Relaxed structures: P4/mmm MnIr(110) on R-3m Sb(0001)

6 cells of MnIr(110) on 5 of Sb(0001), with [1-10] along [10-10]; the film is strained by +0.3% and −2.8% in the plane and +1.4% along its normal. The learned potential PET-MAD placed the film on the substrate, for up to three pairs of terminations. DFT then relaxed up to 6 Å on each side of the interface, with the rest of the substrate held and the rest of the film rigid, and the same atoms of each slab alone.

The interface (36 Ir, 36 Mn and 40 Sb atoms), relaxed in r2SCAN+rVV10:
112
Lattice="0 7.4992 0 -10.8241 -3.7496 0 0 0 38.4" pbc="T T F"
Sb -8.659 0.005 6.715
Sb -4.329 0.005 6.715
Sb 0.001 0.005 6.715
Sb -6.494 3.755 6.715
Sb -2.164 3.755 6.715
Sb -8.656 -2.495 8.217
Sb -10.821 1.255 8.217
Sb -6.492 1.255 8.217
Sb -2.162 1.255 8.217
Sb -4.327 5.004 8.217
Sb -10.819 -1.246 10.536
Sb -6.49 -1.246 10.536
Sb -8.654 2.503 10.536
Sb -4.325 2.503 10.536
Sb -2.16 6.253 10.536
Sb -8.659 0 12.026
Sb -4.33 0 12.026
Sb 0 0 12.026
Sb -6.495 3.75 12.026
Sb -2.165 3.75 12.026
Sb -8.659 -2.5 14.288
Sb -6.495 1.25 14.288
Sb -2.165 1.25 14.288
Sb -4.33 4.999 14.288
Sb 0 4.999 14.288
Sb -6.491 -1.175 15.849
Sb -10.745 -1.25 15.913
Sb -8.774 2.493 15.911
Sb -4.215 2.496 15.913
Sb -2.24 6.249 15.905
Sb -0.18 0.034 17.77
Sb -1.971 3.787 17.759
Sb -8.684 0.04 17.88
Sb -4.281 0.062 17.89
Sb -6.477 1.703 19.841
Sb -6.47 -1.975 19.871
Sb -9.976 -1.947 19.903
Sb -10.123 1.793 19.879
Sb -2.822 1.796 19.877
Sb -2.973 5.554 19.903
Ir -6.472 -0.106 21.838
Ir -6.474 3.636 21.838
Ir -10.054 3.652 21.848
Ir -2.89 3.653 21.849
Mn -8.247 -1.978 21.94
Ir -10.088 -0.094 21.85
Ir -2.867 -0.093 21.852
Mn -8.271 1.771 21.912
Mn -4.678 1.777 21.91
Mn -1.048 1.772 21.912
Mn -4.698 5.515 21.944
Mn -1.077 5.528 21.911
Ir -10.08 -1.972 23.817
Ir -6.475 -1.98 23.825
Mn -8.278 -0.101 23.793
Mn -4.67 -0.104 23.794
Mn -1.053 -0.099 23.787
Ir -10.084 1.771 23.812
Ir -6.472 1.769 23.819
Ir -2.867 1.771 23.814
Mn -8.271 3.643 23.801
Mn -4.676 3.647 23.803
Mn -1.071 3.647 23.788
Ir -2.864 5.528 23.817
Mn -8.28 -1.976 25.773
Ir -10.083 -0.102 25.766
Ir -6.474 -0.105 25.765
Ir -2.867 -0.102 25.767
Mn -8.279 1.771 25.766
Mn -4.67 1.773 25.767
Mn -1.063 1.772 25.767
Ir -10.081 3.648 25.766
Ir -6.475 3.645 25.775
Ir -2.865 3.647 25.765
Mn -4.668 5.521 25.771
Mn -1.061 5.524 25.769
Ir -10.082 -1.978 27.715
Ir -6.474 -1.978 27.715
Mn -8.278 -0.103 27.715
Mn -4.67 -0.103 27.715
Mn -1.062 -0.103 27.715
Ir -10.082 1.772 27.715
Ir -6.474 1.772 27.715
Ir -2.866 1.772 27.715
Mn -8.278 3.647 27.715
Mn -4.67 3.647 27.715
Mn -1.062 3.647 27.715
Ir -2.866 5.521 27.715
Mn -8.278 -1.978 29.671
Ir -10.082 -0.103 29.671
Ir -6.474 -0.103 29.671
Ir -2.866 -0.103 29.671
Mn -8.278 1.772 29.671
Mn -4.67 1.772 29.671
Mn -1.062 1.772 29.671
Ir -10.082 3.647 29.671
Ir -6.474 3.647 29.671
Ir -2.866 3.647 29.671
Mn -4.67 5.521 29.671
Mn -1.062 5.521 29.671
Ir -10.082 -1.978 31.627
Ir -6.474 -1.978 31.627
Mn -8.278 -0.103 31.627
Mn -4.67 -0.103 31.627
Mn -1.062 -0.103 31.627
Ir -10.082 1.772 31.627
Ir -6.474 1.772 31.627
Ir -2.866 1.772 31.627
Mn -8.278 3.647 31.627
Mn -4.67 3.647 31.627
Mn -1.062 3.647 31.627
Ir -2.866 5.521 31.627

The strained slab of P4/mmm MnIr(110) alone (36 Ir and 36 Mn atoms), relaxed in r2SCAN+rVV10:
72
Lattice="0 7.4992 0 -10.8241 -3.7496 0 0 0 23.04" pbc="T T F"
Mn -8.281 -1.986 6.601
Mn -8.281 1.763 6.601
Mn -4.673 1.763 6.601
Mn -1.065 1.763 6.601
Mn -4.673 5.513 6.601
Mn -1.065 5.513 6.601
Ir -10.085 -0.111 6.713
Ir -6.477 -0.111 6.713
Ir -2.869 -0.111 6.713
Ir -10.085 3.638 6.713
Ir -6.477 3.638 6.713
Ir -2.869 3.638 6.713
Ir -10.085 -1.986 8.603
Ir -6.477 -1.986 8.603
Mn -8.281 -0.111 8.614
Mn -4.673 -0.111 8.614
Mn -1.065 -0.111 8.614
Ir -10.085 1.763 8.603
Ir -6.477 1.763 8.603
Ir -2.869 1.763 8.603
Mn -8.281 3.638 8.614
Mn -4.673 3.638 8.614
Mn -1.065 3.638 8.614
Ir -2.869 5.513 8.603
Mn -8.281 -1.986 10.554
Ir -10.085 -0.112 10.556
Ir -6.477 -0.112 10.556
Ir -2.869 -0.111 10.556
Mn -8.281 1.763 10.554
Mn -4.673 1.763 10.554
Mn -1.065 1.763 10.554
Ir -10.085 3.638 10.556
Ir -6.477 3.638 10.556
Ir -2.869 3.638 10.556
Mn -4.673 5.513 10.554
Mn -1.065 5.513 10.554
Ir -10.085 -1.986 12.498
Ir -6.477 -1.986 12.498
Mn -8.281 -0.112 12.498
Mn -4.673 -0.112 12.498
Mn -1.065 -0.112 12.498
Ir -10.085 1.763 12.498
Ir -6.477 1.763 12.498
Ir -2.869 1.763 12.498
Mn -8.281 3.638 12.498
Mn -4.673 3.638 12.498
Mn -1.065 3.638 12.498
Ir -2.869 5.513 12.498
Mn -8.281 -1.986 14.454
Ir -10.085 -0.112 14.454
Ir -6.477 -0.112 14.454
Ir -2.869 -0.111 14.454
Mn -8.281 1.763 14.454
Mn -4.673 1.763 14.454
Mn -1.065 1.763 14.454
Ir -10.085 3.638 14.454
Ir -6.477 3.638 14.454
Ir -2.869 3.638 14.454
Mn -4.673 5.513 14.454
Mn -1.065 5.513 14.454
Ir -10.085 -1.986 16.411
Ir -6.477 -1.986 16.411
Mn -8.281 -0.112 16.411
Mn -4.673 -0.112 16.411
Mn -1.065 -0.112 16.411
Ir -10.085 1.763 16.411
Ir -6.477 1.763 16.411
Ir -2.869 1.763 16.411
Mn -8.281 3.638 16.411
Mn -4.673 3.638 16.411
Mn -1.065 3.638 16.411
Ir -2.869 5.513 16.411
